Relaxed point defects in Ag2MgSiTe4 (I-4)

Each is one defect in a periodic cell, named by the atoms that it adds and removes. Nearby atoms may have rearranged, and its site needn't be the most stable one. Unless it was free, the lattice is the bulk crystal's, which may come from another functional.

Mg in place of one Te atom (Ag12Mg7Si6Te23, charge -3, atomic moments summing to 0.4 μB), loosely relaxed in r2SCAN:
48
Lattice="-9.5737 3.1912 -6.1417 -3.1912 9.5737 6.1417 3.1912 9.5737 -6.1417" pbc="T T T"
Ag -6.49 9.803 -8.91
Ag -6.285 15.869 -8.856
Te -8.266 7.896 -7.671
Te -4.642 11.568 -7.667
Te -8.109 14.193 -7.565
Ag -3.035 9.763 -6.297
Mg -6.335 6.45 -6.217
Ag -3.434 14.24 -6.007
Mg -6.516 18.76 -5.993
Mg -5.979 13.419 -5.456
Te -4.828 8.239 -4.768
Te -7.591 11.202 -4.789
Te -7.771 4.761 -4.476
Te 1.526 8.203 -4.484
Te -1.432 11.164 -4.464
Te -8.334 17.486 -4.378
Mg -4.301 15.913 -4.045
Si -6.97 15.407 -3.782
Ag -3.596 13.131 -3.572
Ag -3.137 6.54 -3.374
Si -6.276 3.154 -3.151
Ag -9.517 12.501 -3.207
Si -6.533 9.471 -3.095
Si 0.028 9.668 -3.018
Te -4.866 11.189 -1.893
Te -4.665 4.624 -1.812
Te -1.607 14.5 -1.768
Te -1.422 1.654 -1.66
Te -1.552 8.161 -1.673
Te -8.043 14.361 -1.686
Te -4.847 17.44 -1.714
Te -11.195 10.925 -1.568
Te -7.899 7.305 -0.616
Mg -3.352 9.695 -0.136
Ag -6.392 12.691 -0.127
Ag -0.201 12.788 -0.088
Mg -3.061 3.192 0.027
Ag -12.599 12.793 0.007
Mg -3.154 16.129 -0.043
Ag -0.075 6.632 0.104
Te -4.62 7.635 1.435
Te -8.129 11.168 1.486
Te -4.626 14.223 1.486
Te -1.776 11.209 1.613
Te -1.522 4.877 1.736
Ag -6.267 9.469 3.002
Si -3.196 12.77 3.029
Si -3.14 6.349 3.063

Mg in place of one Ag atom (Ag11Mg7Si6Te24, charge +1), relaxed in r2SCAN:
48
Lattice="-9.5737 3.1912 -6.1417 -3.1912 9.5737 6.1417 3.1912 9.5737 -6.1417" pbc="T T T"
Ag -6.374 9.549 -9.214
Si -3.189 12.723 -9.206
Ag -6.42 15.973 -9.215
Te -8.112 7.872 -7.75
Te -4.669 11.269 -7.76
Te -8.101 14.248 -7.759
Mg -6.353 6.407 -6.174
Ag -9.566 9.597 -6.135
Ag -3.199 9.569 -6.136
Mg -6.384 12.76 -6.137
Mg -0.041 12.797 -6.122
Ag -9.564 15.955 -6.134
Ag -3.199 15.958 -6.139
Mg -6.355 19.112 -6.127
Te -7.849 4.663 -4.535
Te -4.911 8.112 -4.524
Te 1.465 8.092 -4.539
Te -7.866 11.046 -4.517
Te -1.487 11.039 -4.529
Te -4.906 14.491 -4.532
Te -7.857 17.412 -4.526
Ag -3.198 6.388 -3.074
Si -6.392 9.572 -3.074
Si -0.009 9.604 -3.069
Ag -9.559 12.795 -3.066
Ag -3.215 12.761 -3.072
Si -6.382 15.945 -3.076
Si -0.042 15.948 -3.085
Ag -3.209 19.119 -3.062
Te -1.482 1.725 -1.608
Te -4.938 4.672 -1.634
Te -7.856 8.077 -1.634
Te -1.451 8.091 -1.64
Te -11.291 11.041 -1.615
Te -4.926 11.047 -1.614
Te -7.834 14.468 -1.606
Te -1.467 14.454 -1.621
Te -4.931 17.43 -1.609
Mg -3.189 9.567 -0.029
Ag -6.367 12.761 0.009
Mg -3.219 15.917 -0.036
Te -1.725 4.946 1.606
Te -4.678 7.858 1.609
Te -8.087 11.292 1.613
Te -1.711 11.287 1.608
Te -4.665 14.217 1.636
Si -3.158 12.768 3.057
Mg -3.193 9.571 6.139

Si in place of one Te atom (Ag12Mg6Si7Te23, charge -1, atomic moments summing to 0.5 μB), relaxed in r2SCAN:
48
Lattice="-9.5737 3.1912 -6.1417 -3.1912 9.5737 6.1417 3.1912 9.5737 -6.1417" pbc="T T T"
Ag -6.376 9.596 -9.235
Si -3.173 12.761 -9.195
Ag -6.287 16.018 -9.021
Te -8.108 7.865 -7.778
Te -4.69 11.318 -7.758
Te -8.117 14.231 -7.736
Ag -3.193 9.616 -6.165
Mg -6.326 19.071 -6.154
Ag -9.529 3.214 -6.12
Mg -6.388 6.387 -6.139
Mg -6.431 12.756 -6.053
Ag -3.19 15.479 -5.576
Te 1.449 8.13 -4.558
Si -5.186 14.471 -4.598
Te -7.85 4.686 -4.472
Te -4.901 8.116 -4.544
Te -7.915 10.945 -4.503
Te -1.509 11.097 -4.536
Te -7.864 17.434 -4.522
Ag -3.274 13.273 -3.529
Si -6.33 15.865 -3.171
Ag -3.207 6.356 -3.084
Si -0.022 9.616 -3.104
Ag -3.183 19.056 -3.08
Si -6.38 9.54 -3.036
Ag -9.528 12.783 -3.049
Te -4.858 11.174 -1.812
Te -1.48 14.515 -1.682
Te -1.45 1.682 -1.647
Te -4.928 4.693 -1.575
Te -1.486 8.111 -1.647
Te -11.24 11.052 -1.589
Te -7.852 14.503 -1.588
Te -4.962 17.424 -1.635
Te -7.629 7.995 -1.403
Mg -3.225 9.663 -0.109
Mg -3.164 3.184 -0.025
Ag -0.063 6.34 -0.025
Ag -6.357 12.693 -0.042
Ag -0.003 12.822 -0.033
Mg -3.21 15.979 -0.046
Te -4.604 7.824 1.547
Te -8.085 11.286 1.613
Te -1.703 11.292 1.578
Te -4.657 14.211 1.587
Te -1.677 4.867 1.677
Si -3.176 12.75 3.04
Si -3.137 6.413 3.069

Si in place of one Ag atom (Ag11Mg6Si7Te24, charge +3), relaxed in r2SCAN:
48
Lattice="-9.5737 3.1912 -6.1417 -3.1912 9.5737 6.1417 3.1912 9.5737 -6.1417" pbc="T T T"
Ag -6.314 9.558 -9.245
Si -3.214 12.619 -9.177
Te -8.094 7.922 -7.785
Te -8.059 14.297 -7.761
Te -4.705 11.241 -7.705
Mg -6.356 6.426 -6.254
Ag -3.236 15.975 -6.152
Ag -3.231 9.513 -6.106
Ag -9.561 9.625 -6.148
Mg -6.413 12.769 -6.084
Mg -0.094 12.873 -6.065
Ag -9.544 15.972 -6.14
Mg -6.322 19.115 -6.058
Si -9.572 22.329 -6.139
Te -7.981 4.574 -4.623
Te 1.6 8.176 -4.638
Te -1.517 11.055 -4.558
Te -4.966 8.075 -4.515
Te -7.911 11.051 -4.477
Te -4.897 14.493 -4.525
Te -7.842 17.396 -4.52
Ag -9.649 6.435 -3.127
Ag -3.21 6.389 -3.092
Si -6.418 9.563 -3.069
Si 0.026 9.728 -3.094
Ag -3.269 12.737 -3.069
Si -6.362 15.936 -3.061
Si -0.174 15.989 -3.097
Ag -9.53 12.82 -3.027
Ag -3.184 19.087 -2.997
Te -1.35 8.072 -1.773
Te -5.003 4.687 -1.689
Te -7.918 8.069 -1.663
Te -4.933 11.005 -1.603
Te -1.486 14.425 -1.634
Te -7.8 14.458 -1.576
Te -4.926 17.419 -1.571
Te -1.375 1.616 -1.484
Te -11.386 11.186 -1.528
Mg -3.121 9.522 -0.117
Ag -6.324 12.752 0.014
Mg -3.243 15.849 -0.047
Te -1.751 5.06 1.631
Te -4.717 7.916 1.56
Te -1.65 11.234 1.57
Te -8.026 11.281 1.664
Te -4.649 14.141 1.715
Si -3.03 12.727 3.038

Si in place of one Ag atom (Ag11Mg6Si7Te24, charge +2, atomic moments summing to 0.6 μB), relaxed in r2SCAN:
48
Lattice="-9.5737 3.1912 -6.1417 -3.1912 9.5737 6.1417 3.1912 9.5737 -6.1417" pbc="T T T"
Ag -6.306 9.551 -9.216
Si -3.187 12.678 -9.169
Te -8.1 7.899 -7.78
Te -8.085 14.269 -7.766
Te -4.679 11.265 -7.712
Mg -6.375 6.404 -6.214
Ag -9.545 9.613 -6.153
Ag -3.226 9.53 -6.106
Mg -6.406 12.773 -6.106
Mg -0.056 12.832 -6.095
Ag -9.558 15.958 -6.142
Ag -3.234 15.992 -6.139
Mg -6.339 19.125 -6.076
Te -7.902 4.599 -4.559
Te 1.522 8.102 -4.554
Te -1.493 11.038 -4.551
Te -4.956 8.083 -4.516
Te -7.893 11.054 -4.492
Te -4.9 14.49 -4.525
Te -7.848 17.395 -4.528
Ag -9.628 6.407 -3.113
Ag -3.208 6.385 -3.084
Si -6.412 9.567 -3.07
Si 0.003 9.654 -3.077
Ag -3.243 12.735 -3.08
Si -6.371 15.939 -3.067
Si -0.098 15.958 -3.102
Ag -9.545 12.815 -3.037
Ag -3.193 19.101 -3.02
Te -7.906 8.08 -1.651
Te -1.411 8.078 -1.695
Te -1.443 1.714 -1.59
Te -4.966 4.695 -1.638
Te -4.929 11.024 -1.612
Te -11.333 11.097 -1.581
Te -1.471 14.433 -1.64
Te -7.816 14.465 -1.585
Te -4.936 17.432 -1.59
Mg -3.157 9.548 -0.07
Mg -3.217 15.895 -0.065
Ag -6.343 12.748 0.014
Si -0.022 19.135 -0.006
Te -1.719 4.996 1.606
Te -4.691 7.887 1.588
Te -1.684 11.263 1.586
Te -4.653 14.207 1.647
Te -8.051 11.292 1.653
Si -3.102 12.769 3.023
